Relaxed structures: Pb(001) on Ta-ended TaN(10−12) (tungsten carbide structure)

The metal film is strained to fit the substrate, and the learned potential PET-MAD placed it. DFT then relaxed the substrate's upper half and the film's two nearest planes, with the rest of the film rigid.

The strained film alone (28 Pb atoms), relaxed in r2SCAN+rVV10:
28
Lattice="-7.8439 -2.6183 0 1.2704 -10.4732 0 0 0 29.2624" pbc="T T F"
Pb -2.718 -6.711 16.118
Pb 0.11 -10.458 16.164
Pb -3.415 -10.134 16.158
Pb 0.865 -7.127 16.201
Pb -6.202 -6.318 16.182
Pb -1.859 -3.302 16.155
Pb -5.351 -3.064 16.173
Pb -5.565 -11.604 18.441
Pb -1.314 -8.618 18.442
Pb -4.798 -8.245 18.461
Pb -0.564 -5.233 18.495
Pb -4.021 -4.892 18.514
Pb 0.227 -1.878 18.465
Pb -3.317 -1.517 18.486
Pb 0.125 -10.45 21.21
Pb -3.419 -10.076 21.21
Pb -6.962 -9.702 21.21
Pb -2.661 -6.71 21.21
Pb -6.204 -6.336 21.21
Pb -1.903 -3.343 21.21
Pb -5.447 -2.969 21.21
Pb -5.569 -11.572 23.687
Pb -1.268 -8.58 23.687
Pb -4.811 -8.206 23.687
Pb -0.511 -5.213 23.687
Pb -4.054 -4.839 23.687
Pb -7.597 -4.465 23.687
Pb -3.296 -1.473 23.687

The substrate's slab alone (35 N and 35 Ta atoms), relaxed in r2SCAN+rVV10:
70
Lattice="-7.8439 -2.6183 0 1.2704 -10.4732 0 0 0 29.2624" pbc="T T F"
N -6.406 -11.536 5.5
N -5.092 -8.918 5.5
N -3.777 -6.3 5.5
N -2.462 -3.681 5.5
N -1.148 -1.063 5.5
Ta -6.61 -9.795 6.269
Ta -0.081 -9.795 6.269
Ta -5.295 -7.176 6.269
Ta -3.981 -4.558 6.269
Ta -2.666 -1.94 6.269
N -3.266 -11.473 6.782
N -1.952 -8.855 6.782
N -7.166 -6.237 6.782
N -0.637 -6.237 6.782
N -5.852 -3.619 6.782
Ta -5.185 -12.149 7.394
Ta -3.871 -9.531 7.394
Ta -2.556 -6.913 7.394
Ta -1.241 -4.294 7.394
Ta 0.074 -1.676 7.394
N -5.872 -8.526 8.01
N 0.657 -8.526 8.01
N -4.557 -5.907 8.01
N -3.243 -3.289 8.01
N -1.928 -0.671 8.01
Ta -1.282 -9.191 8.775
Ta -6.497 -6.573 8.775
Ta 0.033 -6.573 8.775
Ta -5.182 -3.955 8.775
Ta -3.867 -1.337 8.775
N -4.535 -10.837 9.154
N -3.22 -8.218 9.154
N -1.906 -5.6 9.154
N -7.12 -2.982 9.154
N -0.591 -2.982 9.154
Ta -6.478 -11.5 9.999
Ta -5.163 -8.882 9.999
Ta -3.849 -6.263 9.999
Ta -2.534 -3.645 9.999
Ta -1.219 -1.027 9.999
N -1.892 -10.524 10.458
N -7.106 -7.906 10.458
N -0.577 -7.906 10.458
N -5.792 -5.287 10.458
N -4.477 -2.669 10.458
Ta -3.841 -11.184 11.258
Ta -2.527 -8.566 11.258
Ta -1.212 -5.948 11.258
Ta -6.426 -3.33 11.258
Ta 0.103 -3.33 11.258
N -5.786 -10.208 11.678
N 0.743 -10.208 11.678
N -4.472 -7.59 11.678
N -3.157 -4.972 11.678
N -1.842 -2.353 11.678
Ta -1.217 -10.863 12.565
Ta -6.432 -8.245 12.565
Ta 0.097 -8.245 12.565
Ta -5.117 -5.626 12.565
Ta -3.803 -3.008 12.565
N -3.186 -9.875 12.856
N -1.871 -7.257 12.856
N -7.085 -4.638 12.856
N -0.556 -4.638 12.856
N -5.771 -2.02 12.856
Ta -5.15 -10.529 13.656
Ta -3.835 -7.91 13.656
Ta -2.521 -5.292 13.656
Ta -7.735 -2.674 13.656
Ta -1.206 -2.674 13.656

The strained film alone (28 Pb atoms), relaxed in r2SCAN+rVV10:
28
Lattice="-7.8439 -2.6183 0 1.2704 -10.4732 0 0 0 29.2624" pbc="T T F"
Pb -3.154 -10.475 15.646
Pb -6.697 -10.101 15.646
Pb -2.397 -7.109 15.646
Pb -5.94 -6.735 15.646
Pb -1.639 -3.743 15.646
Pb -5.182 -3.369 15.646
Pb -0.882 -0.376 15.646
Pb -5.311 -11.982 17.952
Pb -1.011 -8.99 17.952
Pb -4.554 -8.616 17.952
Pb -0.253 -5.623 17.952
Pb -3.796 -5.249 17.952
Pb -7.34 -4.875 17.952
Pb -3.039 -1.883 17.952
Pb -3.158 -10.478 20.653
Pb -6.701 -10.104 20.653
Pb -2.401 -7.111 20.653
Pb -5.944 -6.737 20.653
Pb -1.643 -3.745 20.653
Pb -5.186 -3.371 20.653
Pb -0.885 -0.378 20.653
Pb -5.308 -11.974 23.13
Pb -1.008 -8.981 23.13
Pb -4.551 -8.607 23.13
Pb -0.25 -5.615 23.13
Pb -3.793 -5.241 23.13
Pb -7.337 -4.867 23.13
Pb -3.036 -1.875 23.13
